Relaxed structures from a DFT study of a neutral B atom on Al's site in clean AlN(0001)-2×2 with Al adatoms

They can include metastable forms and reference structures, such as a clean host or a free molecule. Learned potentials proposed many of the starting structures, and made any amorphous part.

A slab (Al62B4F9H9N60), relaxed in r2SCAN+rVV10 with the first 45 atoms held:
144
Lattice="10.7519 0 0 -5.3759 9.3114 0 0 0 27.5" pbc="T T F"
F 0.502 0.077 6
F 2.504 1.078 6
F 7.746 1.948 6
F 5.878 3.181 6
F 7.88 4.182 6
F 2.37 5.052 6
F 0.502 6.285 6
F 2.504 7.286 6
F -3.006 8.156 6
B 1.792 0 6.457
B 7.168 3.104 6.457
B 1.792 6.208 6.457
H 7.168 0 6.987
H -0.896 1.552 6.987
H 4.48 1.552 6.987
H 1.792 3.104 6.987
H -0.896 4.656 6.987
H 4.48 4.656 6.987
H -3.584 6.208 6.987
H -0.896 7.76 6.987
H 4.48 7.76 6.987
N 1.792 0 7.997
N 7.168 0 7.997
N -0.896 1.552 7.997
N 4.48 1.552 7.997
N 1.792 3.104 7.997
N 7.168 3.104 7.997
N -0.896 4.656 7.997
N 4.48 4.656 7.997
N -3.584 6.208 7.997
N 1.792 6.208 7.997
N -0.896 7.76 7.997
N 4.48 7.76 7.997
Al 3.584 0 8.585
Al 8.96 0 8.585
Al 0.896 1.552 8.585
Al 6.272 1.552 8.585
Al -1.792 3.104 8.585
Al 3.584 3.104 8.585
Al 0.896 4.656 8.585
Al 6.272 4.656 8.585
Al -1.792 6.208 8.585
Al 3.584 6.208 8.585
Al -4.48 7.76 8.585
Al 0.896 7.76 8.585
N 0.892 1.559 10.44
N 3.576 0.004 10.479
N 8.97 0.011 10.472
N 6.269 1.545 10.467
N -1.774 3.093 10.479
N 3.569 3.1 10.472
N 0.897 4.634 10.479
N 6.268 4.663 10.469
N -1.793 6.209 10.46
N 3.591 6.207 10.467
N -4.479 7.768 10.479
N 0.892 7.766 10.469
Al 1.769 0.039 11.098
Al 7.174 0 11.087
Al -0.85 1.554 11.117
Al 4.481 1.551 11.086
Al 1.767 3.065 11.117
Al 7.176 3.103 11.067
Al -0.895 4.655 11.086
Al 4.476 4.651 11.087
Al 1.788 6.201 11.067
Al 7.162 6.215 11.087
Al -0.9 7.768 11.087
Al 4.481 7.758 11.086
N 7.201 0.003 12.961
N 1.691 0.175 13.011
N -0.696 1.552 13.019
N 4.492 1.554 12.957
N 1.692 2.93 13.019
N 7.2 3.102 12.951
N 4.461 4.628 12.961
N -0.903 4.668 12.957
N -3.597 6.237 12.961
N 1.778 6.179 12.951
N -0.915 7.785 12.962
N 4.473 7.75 12.957
Al 3.543 0.04 13.562
Al 9.013 0.015 13.566
B 0.897 1.551 13.591
Al 6.289 1.554 13.562
Al -1.741 3.091 13.562
Al 3.545 3.065 13.567
Al 0.882 4.605 13.562
Al 6.272 4.654 13.58
Al -1.8 6.222 13.567
Al 3.574 6.194 13.562
Al -4.494 7.814 13.562
Al 0.897 7.758 13.58
N 0.896 1.551 15.233
N 3.582 0 15.427
N 8.96 0.002 15.43
N 6.284 1.553 15.432
N 3.582 3.105 15.43
N 8.959 3.102 15.427
N 0.898 4.656 15.427
N -1.798 6.219 15.435
N 3.577 6.197 15.432
N -4.478 7.761 15.427
N 6.272 4.656 15.478
N 0.896 7.759 15.478
Al 1.784 0.013 15.991
Al -0.881 1.553 15.99
Al 4.485 1.552 16.026
Al 1.784 3.091 15.99
Al -0.898 4.66 16.026
Al 4.478 7.755 16.026
Al 7.181 0.016 16.062
Al 7.182 3.088 16.062
Al 4.459 4.652 16.062
Al -3.578 6.228 16.062
Al 1.799 6.188 16.063
Al -0.917 7.765 16.062
N 1.786 0.01 17.9
N -0.885 1.553 17.898
N 4.484 1.552 17.854
N 1.786 3.094 17.899
N -0.898 4.659 17.853
N 4.478 7.756 17.853
N 7.176 0.015 17.964
N 7.176 3.089 17.965
N 4.463 4.657 17.965
N -3.576 6.222 17.965
N 1.8 6.194 17.965
N -0.913 7.76 17.965
Al 0.896 1.552 18.443
Al 6.272 4.656 18.406
Al 0.896 7.76 18.407
Al 3.58 0.031 18.597
Al 6.236 1.552 18.631
Al -1.763 3.116 18.597
Al 3.58 3.073 18.595
Al 0.871 4.637 18.597
Al -1.774 6.177 18.63
Al 3.602 6.239 18.631
Al 6.247 7.778 18.597
Al 3.612 9.299 18.595
Al 4.439 1.553 20.429
Al -0.876 4.62 20.429
Al 4.5 7.797 20.429
